Relaxed surfaces of Pt3Al (P4/mbm)

Miller indices refer to the conventional cell with roughly a = 5.5 Å, c = 7.8 Å. A slab's termination, or an adsorbate's site, needn't be the most stable one. Unless it was free, the lattice is the bulk crystal's, which may come from another functional.

A (101) slab (12 Al and 36 Pt atoms), relaxed in r2SCAN:
48
Lattice="5.4725 0 0 0 9.5928 0 0 0 25.9996" pbc="T T F"
Pt 4.491 7.457 7.242
Al 0.091 0.117 7.429
Pt 4.161 2.413 7.394
Pt 1.404 2.464 7.367
Al 2.743 4.686 7.402
Pt 5.462 4.827 7.43
Pt 2.756 9.558 7.445
Pt 1.741 7.024 7.606
Pt 3.767 5.896 9.388
Al 5.468 3.209 9.486
Pt 1.342 0.942 9.627
Pt 0.029 8.062 9.643
Pt 4.086 0.883 9.677
Pt 2.752 3.316 9.674
Al 2.728 8.184 9.662
Pt 1.064 5.492 9.909
Pt 4.46 4.313 11.582
Al 2.74 1.624 11.809
Pt 1.415 8.936 11.84
Pt 5.468 1.76 11.91
Pt 2.753 6.487 11.881
Al 0.006 6.613 11.934
Pt 4.148 8.9 11.911
Pt 1.723 3.932 12.162
Pt 3.75 2.766 13.837
Al 5.467 0.085 14.066
Pt 2.72 0.211 14.119
Pt 0.005 4.938 14.089
Pt 1.324 7.39 14.089
Al 2.733 5.074 14.19
Pt 4.058 7.355 14.159
Pt 1.012 2.384 14.417
Pt 4.409 1.205 16.09
Pt 2.72 3.381 16.325
Pt 1.386 5.814 16.323
Al 2.744 8.106 16.338
Pt 4.131 5.756 16.372
Pt 5.443 8.229 16.357
Al 0.005 3.488 16.513
Pt 1.705 0.801 16.611
Pt 3.732 9.267 18.394
Pt 0.011 1.871 18.569
Al 2.729 2.012 18.597
Pt 4.069 4.234 18.633
Pt 1.312 4.285 18.606
Al 5.382 6.58 18.571
Pt 2.717 6.733 18.555
Pt 0.982 8.834 18.758

A (201) slab (16 Al and 48 Pt atoms), relaxed in r2SCAN:
64
Lattice="5.4725 0 0 0 16.6806 0 0 0 23.9346" pbc="T T F"
Pt 1.058 6.694 7.317
Pt 1.678 15.034 7.317
Al 5.413 4.479 7.529
Al 2.795 12.82 7.529
Pt 2.803 4.638 7.585
Pt 5.405 12.978 7.585
Pt 4.068 2.335 8.096
Pt 1.343 2.394 8.059
Pt 1.393 10.734 8.059
Pt 4.141 10.675 8.096
Pt 5.466 0.036 8.743
Al 2.741 0.215 8.667
Pt 2.743 8.376 8.743
Al 5.468 8.555 8.667
Pt 4.45 6.267 9.066
Pt 3.759 14.607 9.066
Pt 1.753 5.98 9.771
Pt 0.983 14.321 9.771
Al 2.75 3.628 9.937
Al 5.459 11.968 9.937
Pt 5.468 3.826 10.078
Pt 2.74 12.167 10.078
Pt 1.408 1.486 10.644
Pt 1.328 9.826 10.644
Pt 4.139 1.474 10.708
Pt 4.07 9.814 10.708
Pt 5.462 7.48 11.307
Al 2.765 7.652 11.348
Pt 2.747 15.82 11.307
Al 5.443 15.992 11.348
Pt 3.728 5.293 11.633
Pt 4.481 13.633 11.633
Pt 0.992 5.104 12.301
Pt 1.744 13.444 12.301
Al 0.029 2.745 12.587
Pt 2.726 2.917 12.628
Al 2.707 11.085 12.587
Pt 0.011 11.257 12.628
Pt 1.334 0.583 13.226
Pt 1.403 8.923 13.226
Pt 4.064 0.571 13.291
Pt 4.145 8.911 13.291
Pt 2.732 6.57 13.857
Pt 0.004 14.911 13.857
Al 0.014 6.769 13.998
Al 2.722 15.109 13.998
Pt 4.489 4.416 14.164
Pt 3.72 12.757 14.164
Pt 1.714 4.13 14.869
Pt 1.023 12.47 14.869
Pt 0.007 2.021 15.191
Pt 2.73 10.361 15.191
Al 2.731 1.841 15.267
Al 0.005 10.182 15.267
Pt 1.332 8.062 15.839
Pt 1.405 16.402 15.839
Pt 4.079 8.003 15.876
Pt 4.129 16.343 15.876
Pt 0.067 5.759 16.35
Al 2.677 5.918 16.406
Pt 2.669 14.099 16.35
Al 0.059 14.258 16.406
Pt 3.794 3.703 16.618
Pt 4.414 12.043 16.618

A (100) slab (8 Al and 24 Pt atoms), relaxed in r2SCAN:
32
Lattice="5.4725 0 0 0 7.8787 0 0 0 25.165" pbc="T T F"
Pt 5.388 5.974 7.322
Al 2.496 5.937 7.387
Pt 3.735 7.87 8.257
Pt 1.288 3.965 8.497
Pt 4.017 3.994 8.461
Pt 1.038 0.013 8.797
Al 5.377 2.111 9.622
Pt 2.686 1.961 9.791
Al 5.467 5.795 9.875
Pt 2.773 5.959 9.985
Pt 4.477 0.095 10.889
Pt 1.356 3.932 11.226
Pt 4.098 3.871 11.213
Pt 1.7 0.016 11.567
Al 2.769 2.083 12.536
Pt 5.415 5.939 12.549
Pt 0.058 1.94 12.616
Al 2.704 5.795 12.629
Pt 3.772 7.862 13.598
Pt 4.116 3.947 13.939
Pt 1.375 4.008 13.952
Pt 0.995 7.784 14.276
Pt 2.699 1.92 15.18
Al 0.005 2.084 15.29
Pt 2.786 5.918 15.374
Al 0.096 5.768 15.543
Pt 4.434 7.865 16.368
Pt 1.456 3.885 16.704
Pt 4.185 3.913 16.668
Pt 1.737 0.008 16.908
Pt 0.085 1.904 17.843
Al 2.976 1.942 17.778

A (102) slab (16 Al and 48 Pt atoms), relaxed in r2SCAN:
64
Lattice="5.4725 0 0 0 13.4858 0 0 0 27.0592" pbc="T T F"
Pt 5.355 1.042 7.339
Al 2.744 1.332 7.367
Pt 1.351 3.412 7.919
Pt 4.071 3.488 7.986
Pt 4.539 10.456 8.003
Pt 1.848 10.054 8.37
Al 0.467 12.377 8.499
Pt 2.989 12.584 8.488
Al 5.451 5.536 8.677
Pt 2.654 5.653 8.742
Pt 3.679 8.147 9.244
Pt 0.939 7.676 9.504
Pt 1.41 1.199 9.572
Pt 4.141 1.269 9.714
Al 2.715 3.454 10.189
Pt 0.042 3.512 10.396
Pt 5.436 10.076 10.409
Al 2.85 10.261 10.541
Pt 4.404 6.016 10.932
Pt 1.358 12.418 11.018
Pt 4.098 12.442 11.161
Pt 1.662 5.52 11.347
Al 0.067 1.128 11.875
Al 0.061 8.011 11.931
Pt 2.753 7.982 11.866
Pt 2.721 1.225 12.007
Pt 3.746 3.758 12.494
Pt 1.427 10.272 12.721
Pt 4.169 10.23 12.834
Pt 1.018 3.234 12.937
Al 2.761 12.442 13.418
Pt 5.404 5.725 13.506
Al 2.711 5.808 13.642
Pt 0.068 12.525 13.553
Pt 4.454 1.531 14.122
Pt 1.304 8.02 14.225
Pt 4.045 7.978 14.338
Pt 1.726 1.006 14.565
Pt 2.752 3.54 15.052
Al 5.412 10.239 15.128
Al 5.405 3.636 15.185
Pt 2.719 10.268 15.193
Pt 3.81 12.73 15.712
Pt 1.374 5.808 15.898
Pt 4.114 5.832 16.041
Pt 1.069 12.234 16.127
Al 2.623 7.989 16.519
Pt 5.43 1.252 16.663
Pt 0.036 8.174 16.651
Al 2.757 1.31 16.87
Pt 1.331 3.495 17.345
Pt 4.062 3.565 17.487
Pt 4.533 10.574 17.556
Pt 1.794 10.104 17.815
Pt 2.819 12.597 18.317
Al 0.022 12.714 18.383
Pt 2.483 5.666 18.571
Al 5.005 5.873 18.56
Pt 3.625 8.196 18.69
Pt 1.402 1.277 19.073
Pt 4.121 1.353 19.141
Pt 0.933 7.794 19.057
Al 2.728 3.433 19.692
Pt 0.118 3.723 19.72
